Relaxed structures: Pm-3m TmMg(110) on I4/m Ga2Te5(121)

7 cells of TmMg(110) on 2 of Ga2Te5(121), with [1-11] along [1-11]; the film is strained by +2.6% and −2.1% in the plane and −0.1% along its normal. The learned potential PET-MAD placed the film on the substrate, for up to three pairs of terminations. DFT then relaxed up to 6 Å on each side of the interface, with the rest of the substrate held and the rest of the film rigid, and the same atoms of each slab alone.

The interface (28 Ga, 35 Mg, 70 Te and 35 Tm atoms), relaxed in r2SCAN+rVV10:
168
Lattice="6.6256 0 0 2.5931 20.9431 0 0 0 48" pbc="T T F"
Te 4.111 6.015 7.32
Te 5.408 16.486 7.32
Te 2.813 0.033 7.749
Te 4.109 10.504 7.749
Te 1.374 3.421 7.885
Te 2.671 13.892 7.885
Ga 6.493 5.465 8.029
Ga 7.79 15.937 8.029
Te 5.681 1.814 8.073
Te 6.978 12.285 8.073
Te 7.562 7.822 8.409
Te 8.859 18.293 8.409
Ga 4.904 8.168 8.565
Ga 6.2 18.639 8.565
Ga 2.094 0.232 10.22
Ga 3.391 10.703 10.22
Te 6.043 0.561 10.54
Te 7.34 11.033 10.54
Te 5.899 4.985 10.978
Te 7.195 15.457 10.978
Te 1.78 6.803 11.137
Te 3.076 17.275 11.137
Te 4.268 8.408 11.18
Te 5.564 18.879 11.18
Te 2.836 2.398 11.565
Te 4.133 12.87 11.565
Ga 6.865 2.735 11.886
Ga 8.162 13.207 11.886
Ga 5.089 5.203 13.474
Ga 6.386 15.674 13.474
Te 2.478 5.513 13.776
Te 3.774 15.985 13.776
Te 2.351 9.957 14.14
Te 3.648 20.429 14.14
Te 3.553 1.201 14.269
Te 4.849 11.672 14.269
Te 6.051 2.916 14.398
Te 7.347 13.387 14.398
Te 5.924 7.36 14.761
Te 7.221 17.831 14.761
Ga 3.313 7.671 15.063
Ga 4.609 18.142 15.063
Ga 1.536 10.138 16.652
Ga 2.833 20.61 16.652
Te 5.551 10.449 16.954
Te 6.847 20.92 16.954
Te 4.128 4.421 17.317
Te 5.424 14.893 17.317
Te 6.626 6.136 17.446
Te 7.922 16.608 17.446
Te 2.498 7.851 17.575
Te 3.795 18.323 17.575
Te 1.075 1.824 17.938
Te 2.371 12.296 17.938
Ga 5.089 2.135 18.24
Ga 6.386 12.606 18.24
Ga 3.313 4.602 19.829
Ga 4.609 15.074 19.829
Te 0.701 4.913 20.131
Te 1.998 15.384 20.131
Te 7.2 9.357 20.494
Te 8.497 19.828 20.494
Te 1.776 0.6 20.623
Te 3.073 11.072 20.623
Te 4.274 2.316 20.752
Te 5.571 12.787 20.752
Te 4.148 6.76 21.116
Te 5.444 17.231 21.116
Ga 1.536 7.07 21.418
Ga 2.833 17.542 21.418
Ga 6.429 9.582 23.037
Ga 7.734 20.056 23.043
Te 3.815 9.886 23.349
Te 2.42 3.75 23.402
Te 5.124 20.413 23.41
Te 4.851 5.477 23.555
Te 5.962 16.023 23.619
Te 3.606 14.215 23.715
Te 7.362 7.244 23.898
Te 8.621 17.718 23.901
Te 6.067 1.258 24.161
Te 7.289 11.622 24.443
Ga 3.551 1.678 24.505
Ga 4.75 12.039 24.612
Ga 2.17 4.956 25.868
Te 6.098 4.174 26.118
Ga 1.969 13.8 26.058
Te 4.904 8.387 26.953
Te 5.286 19.173 27.193
Te 2.891 2.494 27.328
Te 3.812 11.885 27.254
Te 6.071 14.719 27.472
Te 2.905 16.229 27.462
Te 6.069 0.228 27.735
Te 1.758 7.038 27.839
Ga 5.77 6.103 27.879
Ga 6.917 17.251 27.918
Te 7.316 10.886 28.484
Tm 5.495 3.183 28.834
Tm 3.072 9.35 29.113
Tm 2.958 18.625 29.145
Tm 3.374 0.294 29.243
Mg 6.159 8.723 29.643
Tm 5.433 12.682 29.644
Mg 2.317 12.611 29.886
Mg 4.379 15.689 29.919
Mg 2.213 3.22 30.041
Tm 7.726 15.52 29.971
Mg 4.124 6.103 30.051
Mg 6.33 18.309 30.215
Mg 6.593 0.551 30.335
Tm 0.832 6.001 30.328
Mg 4.354 1.953 32.132
Mg 4.14 10.738 32.14
Tm 7.451 10.755 32.066
Mg 4.433 19.754 32.194
Mg 2.181 7.95 32.372
Mg 2.313 16.937 32.43
Tm 3.321 13.847 32.501
Mg 6.664 13.776 32.452
Mg 6.191 4.624 32.572
Tm 5.422 7.765 32.581
Tm 7.753 19.845 32.594
Tm 1.048 1.87 32.687
Tm 3.034 4.866 32.666
Tm 5.544 16.726 32.665
Tm 3.047 0.333 35.125
Mg 6.359 0.333 35.125
Mg 1.997 3.325 35.125
Tm 5.31 3.325 35.125
Tm 0.948 6.317 35.125
Mg 4.261 6.317 35.125
Tm 3.211 9.309 35.125
Mg 6.524 9.309 35.125
Mg 2.162 12.301 35.125
Tm 5.475 12.301 35.125
Mg 4.426 15.293 35.125
Tm 7.738 15.293 35.125
Tm 3.376 18.285 35.125
Mg 6.689 18.285 35.125
Mg 4.184 1.83 37.8
Mg 6.448 4.822 37.8
Mg 2.086 7.814 37.8
Mg 4.349 10.806 37.8
Mg 6.613 13.798 37.8
Mg 2.251 16.79 37.8
Mg 4.514 19.782 37.8
Tm 0.866 1.828 37.851
Tm 3.129 4.82 37.851
Tm 5.393 7.812 37.851
Tm 7.656 10.804 37.851
Tm 3.294 13.796 37.851
Tm 5.558 16.788 37.851
Tm 7.821 19.779 37.851
Tm 3.049 0.326 40.415
Tm 5.312 3.317 40.415
Tm 0.95 6.309 40.415
Tm 3.214 9.301 40.415
Tm 5.477 12.293 40.415
Tm 7.741 15.285 40.415
Tm 3.379 18.277 40.415
Mg 6.368 0.329 40.53
Mg 2.006 3.321 40.53
Mg 4.269 6.313 40.53
Mg 6.533 9.305 40.53
Mg 2.17 12.297 40.53
Mg 4.434 15.289 40.53
Mg 6.697 18.28 40.53

The strained slab of Pm-3m TmMg(110) alone (35 Mg and 35 Tm atoms), relaxed in r2SCAN+rVV10:
70
Lattice="6.6256 0 0 2.5931 20.9431 0 0 0 24" pbc="T T F"
Mg 6.404 0.289 6.62
Mg 2.042 3.281 6.62
Mg 4.305 6.272 6.62
Mg 6.569 9.264 6.62
Mg 2.207 12.256 6.62
Mg 4.47 15.248 6.62
Mg 6.734 18.24 6.62
Tm 3.091 0.289 6.919
Tm 5.355 3.281 6.919
Tm 0.993 6.272 6.919
Tm 3.256 9.264 6.919
Tm 5.52 12.256 6.919
Tm 7.783 15.248 6.919
Tm 3.421 18.24 6.919
Tm 0.909 1.785 9.286
Tm 3.173 4.777 9.286
Tm 5.436 7.769 9.286
Tm 7.7 10.761 9.286
Tm 3.338 13.753 9.286
Tm 5.601 16.744 9.286
Tm 7.865 19.736 9.286
Mg 4.222 1.785 9.457
Mg 6.486 4.777 9.457
Mg 2.124 7.769 9.457
Mg 4.387 10.761 9.457
Mg 6.651 13.753 9.457
Mg 2.288 16.744 9.457
Mg 4.552 19.736 9.457
Tm 3.087 0.292 12.015
Mg 6.4 0.292 12.015
Mg 2.038 3.284 12.015
Tm 5.35 3.284 12.015
Tm 0.988 6.276 12.015
Mg 4.301 6.276 12.015
Tm 3.252 9.268 12.015
Mg 6.564 9.268 12.015
Mg 2.202 12.26 12.015
Tm 5.515 12.26 12.015
Mg 4.466 15.251 12.015
Tm 7.779 15.251 12.015
Tm 3.416 18.243 12.015
Mg 6.729 18.243 12.015
Tm 0.906 1.787 14.741
Mg 4.225 1.789 14.689
Tm 3.17 4.779 14.741
Mg 6.488 4.781 14.689
Mg 2.126 7.773 14.689
Tm 5.433 7.771 14.741
Mg 4.39 10.765 14.689
Tm 7.697 10.762 14.741
Tm 3.335 13.754 14.741
Mg 6.653 13.757 14.689
Mg 2.291 16.748 14.689
Tm 5.598 16.746 14.741
Mg 4.554 19.74 14.689
Tm 7.861 19.738 14.741
Tm 3.089 0.284 17.304
Tm 5.353 3.276 17.304
Tm 0.99 6.268 17.304
Tm 3.254 9.26 17.304
Tm 5.517 12.252 17.304
Tm 7.781 15.244 17.304
Tm 3.419 18.235 17.304
Mg 6.408 0.288 17.419
Mg 2.046 3.28 17.419
Mg 4.309 6.272 17.419
Mg 6.573 9.264 17.419
Mg 2.211 12.255 17.419
Mg 4.474 15.247 17.419
Mg 6.738 18.239 17.419
